Relaxed crystal structures

BaY3InSi2 (I4mm), relaxed in r2SCAN:
{"group": "I4mm", "cell": {"a": 4.082, "c": 25.811}, "sites": [["Ba", "2a", 0, 0, 0], ["Y", "2a", 0, 0, 0.1454], ["Y", "2a", 0, 0, 0.3638], ["Y", "2a", 0, 0, 0.7564], ["In", "2a", 0, 0, 0.5881], ["Si", "2a", 0, 0, 0.2513], ["Si", "2a", 0, 0, 0.8743]]}

BaY3InSi2 (Pmmn), relaxed in r2SCAN:
{"group": "Pmmn", "origin": 2, "cell": {"a": 4.254, "b": 3.87, "c": 24.255}, "sites": [["Y", "2a", 0.25, 0.25, 0.0479], ["Si", "2a", 0.25, 0.25, 0.924], ["Si", "2b", 0.25, 0.75, 0.8592], ["Y", "2b", 0.25, 0.75, 0.1712], ["Y", "2b", 0.25, 0.75, 0.7369], ["In", "2b", 0.25, 0.75, 0.3209], ["Ba", "2b", 0.25, 0.75, 0.582]]}

BaY3InSi2 (Pnma), relaxed in r2SCAN:
{"group": "Pnma", "cell": {"a": 7.782, "b": 25.858, "c": 7.71}, "sites": [["Ba", "8d", 0.9873, 0.0715, 0.1607], ["Y", "8d", 0.6501, 0.0933, 0.8242], ["Y", "4c", 0.9983, 0.25, 0.1739], ["Y", "4c", 0.6463, 0.25, 0.8206], ["Y", "8d", 0.3235, 0.1681, 0.0073], ["Si", "8d", 0.2043, 0.1707, 0.3922], ["Si", "8d", 0.9377, 0.1706, 0.8766], ["In", "8d", 0.8348, 0.0215, 0.5585]]}

BaY3InSi2 (Pmmm), relaxed in r2SCAN:
{"group": "Pmmm", "cell": {"a": 4.256, "b": 3.87, "c": 48.434}, "sites": [["Ba", "1a", 0, 0, 0], ["In", "2t", 0.5, 0.5, 0.0511], ["Y", "2q", 0, 0, 0.0793], ["Y", "2t", 0.5, 0.5, 0.1255], ["Si", "2q", 0, 0, 0.1405], ["Si", "2r", 0, 0.5, 0.1731], ["Y", "2s", 0.5, 0, 0.1871], ["Y", "2r", 0, 0.5, 0.2352], ["Si", "2s", 0.5, 0, 0.2492], ["Si", "2t", 0.5, 0.5, 0.2817], ["Y", "2q", 0, 0, 0.2969], ["Y", "2t", 0.5, 0.5, 0.343], ["In", "2q", 0, 0, 0.3718], ["Ba", "2t", 0.5, 0.5, 0.4207], ["Ba", "1c", 0, 0, 0.5]]}

BaY3InSi2 (Pmc21), relaxed in r2SCAN:
{"group": "Pmc2_1", "cell": {"a": 33.581, "b": 7.696, "c": 7.658}, "sites": [["Y", "2a", 0, 0.7586, 0.356], ["Si", "2a", 0, 0.1232, 0.2395], ["Si", "2a", 0, 0.6449, 0.9833], ["Y", "4c", 0.0646, 0.9345, 0.0339], ["Y", "4c", 0.0555, 0.572, 0.6843], ["Si", "4c", 0.0895, 0.2758, 0.8585], ["Si", "4c", 0.127, 0.2253, 0.1266], ["Y", "4c", 0.1529, 0.5678, 0.9521], ["Y", "4c", 0.1609, 0.9269, 0.2981], ["Y", "4c", 0.2168, 0.7467, 0.6281], ["Si", "4c", 0.2156, 0.3767, 0.7493], ["Si", "4c", 0.2182, 0.8702, 0.0005], ["Y", "4c", 0.2755, 0.5782, 0.9519], ["Y", "4c", 0.2754, 0.9218, 0.2972], ["In", "4c", 0.3219, 0.7363, 0.6249], ["In", "4c", 0.3455, 0.6467, 0.2455], ["Ba", "4c", 0.3861, 0.9338, 0.9271], ["Ba", "4c", 0.4261, 0.5467, 0.5293], ["Ba", "2b", 0.5, 0.8458, 0.2529], ["In", "2b", 0.5, 0.7158, 0.7985]]}

BaY3InSi2 (Pm), relaxed in r2SCAN:
{"group": "Pm", "cell": {"a": 7.76, "b": 33.63, "c": 7.584, "beta": 90.01}, "sites": [["Y", "1a", 0.7586, 0, 0.356], ["Y", "1a", 0.2379, 0, 0.856], ["Si", "1a", 0.1215, 0, 0.2394], ["Si", "1a", 0.875, 0, 0.7395], ["Si", "1a", 0.6446, 0, 0.9836], ["Si", "1a", 0.3521, 0, 0.4839], ["Y", "2c", 0.933, 0.0648, 0.033], ["Y", "2c", 0.0636, 0.0647, 0.5332], ["Y", "2c", 0.5696, 0.0553, 0.6853], ["Y", "2c", 0.4269, 0.0552, 0.1853], ["Si", "2c", 0.2751, 0.0898, 0.8586], ["Si", "2c", 0.7217, 0.0898, 0.3583], ["Si", "2c", 0.2226, 0.1263, 0.1327], ["Si", "2c", 0.7746, 0.1263, 0.6325], ["Y", "2c", 0.5666, 0.1522, 0.9596], ["Y", "2c", 0.4312, 0.1523, 0.4583], ["Y", "2c", 0.9261, 0.1608, 0.3034], ["Y", "2c", 0.0712, 0.1607, 0.8029], ["Y", "2c", 0.7451, 0.2162, 0.6333], ["Y", "2c", 0.2535, 0.2162, 0.1341], ["Si", "2c", 0.3768, 0.2157, 0.7566], ["Si", "2c", 0.6215, 0.2151, 0.2545], ["Si", "2c", 0.867, 0.2176, 0.0046], ["Si", "2c", 0.1322, 0.217, 0.5067], ["Y", "2c", 0.5747, 0.2753, 0.9581], ["Y", "2c", 0.4249, 0.2751, 0.4619], ["Y", "2c", 0.921, 0.2747, 0.3], ["Y", "2c", 0.079, 0.2747, 0.8053], ["In", "2c", 0.7513, 0.3212, 0.6179], ["In", "2c", 0.2495, 0.3213, 0.1452], ["In", "2c", 0.1289, 0.3448, 0.5264], ["In", "2c", 0.6277, 0.3453, 0.2364], ["Ba", "2c", 0.4488, 0.3852, 0.8129], ["Ba", "2c", 0.9484, 0.3851, 0.9487], ["Ba", "2c", 0.8428, 0.4258, 0.433], ["Ba", "2c", 0.3414, 0.4258, 0.3302], ["Ba", "1b", 0.1267, 0.5, 0.7275], ["Ba", "1b", 0.6263, 0.5, 0.0358], ["In", "1b", 0.5715, 0.5, 0.5908], ["In", "1b", 0.0707, 0.5, 0.172]]}

BaY3InSi2 (P21/c), relaxed in r2SCAN:
{"group": "P2_1/c", "cell": {"a": 33.657, "b": 7.682, "c": 7.643, "beta": 92.73}, "sites": [["Y", "2a", 0, 0, 0], ["Si", "4e", 0.0017, 0.3803, 0.8803], ["Y", "4e", 0.0639, 0.1826, 0.6885], ["Y", "4e", 0.0563, 0.82, 0.3364], ["Si", "4e", 0.0898, 0.525, 0.5173], ["Si", "4e", 0.1275, 0.4749, 0.7924], ["Y", "4e", 0.1532, 0.8173, 0.6227], ["Y", "4e", 0.1612, 0.1773, 0.9718], ["Y", "4e", 0.2171, 0.9969, 0.3125], ["Si", "4e", 0.216, 0.6256, 0.4322], ["Si", "4e", 0.2184, 0.1187, 0.6865], ["Y", "4e", 0.276, 0.8268, 0.647], ["Y", "4e", 0.2757, 0.175, 0.9953], ["In", "4e", 0.3231, 0.9886, 0.3322], ["In", "4e", 0.3443, 0.9042, 0.9511], ["Ba", "4e", 0.3909, 0.1908, 0.6455], ["Ba", "4e", 0.4213, 0.7939, 0.2507], ["Ba", "2b", 0.5, 0, 0], ["In", "2d", 0.5, 0, 0.5]]}

BaY3InSi2 (Pmmn), relaxed in PBEsol:
{"group": "Pmmn", "origin": 2, "cell": {"a": 4.209, "b": 3.831, "c": 23.708}, "sites": [["Y", "2a", 0.25, 0.25, 0.0488], ["Si", "2a", 0.25, 0.25, 0.9232], ["Si", "2b", 0.25, 0.75, 0.8562], ["Y", "2b", 0.25, 0.75, 0.1727], ["Y", "2b", 0.25, 0.75, 0.7339], ["In", "2b", 0.25, 0.75, 0.3235], ["Ba", "2b", 0.25, 0.75, 0.5799]]}

BaY3InSi2 (Pmc21), relaxed in PBEsol:
{"group": "Pmc2_1", "cell": {"a": 33.154, "b": 7.594, "c": 7.518}, "sites": [["Y", "2a", 0, 0.76, 0.356], ["Si", "2a", 0, 0.1233, 0.2391], ["Si", "2a", 0, 0.6466, 0.9825], ["Y", "4c", 0.0653, 0.9336, 0.0347], ["Y", "4c", 0.0553, 0.5709, 0.685], ["Si", "4c", 0.0903, 0.278, 0.8592], ["Si", "4c", 0.1267, 0.2235, 0.1403], ["Y", "4c", 0.1526, 0.5686, 0.9651], ["Y", "4c", 0.1614, 0.9292, 0.3127], ["Y", "4c", 0.2172, 0.7463, 0.6423], ["Si", "4c", 0.2162, 0.3738, 0.761], ["Si", "4c", 0.2185, 0.8666, 0.0182], ["Y", "4c", 0.2764, 0.5769, 0.9646], ["Y", "4c", 0.2766, 0.9255, 0.3142], ["In", "4c", 0.3232, 0.7373, 0.6397], ["In", "4c", 0.3461, 0.6472, 0.2567], ["Ba", "4c", 0.3881, 0.9355, 0.9382], ["Ba", "4c", 0.426, 0.5472, 0.5401], ["Ba", "2b", 0.5, 0.8428, 0.2651], ["In", "2b", 0.5, 0.7151, 0.8108]]}
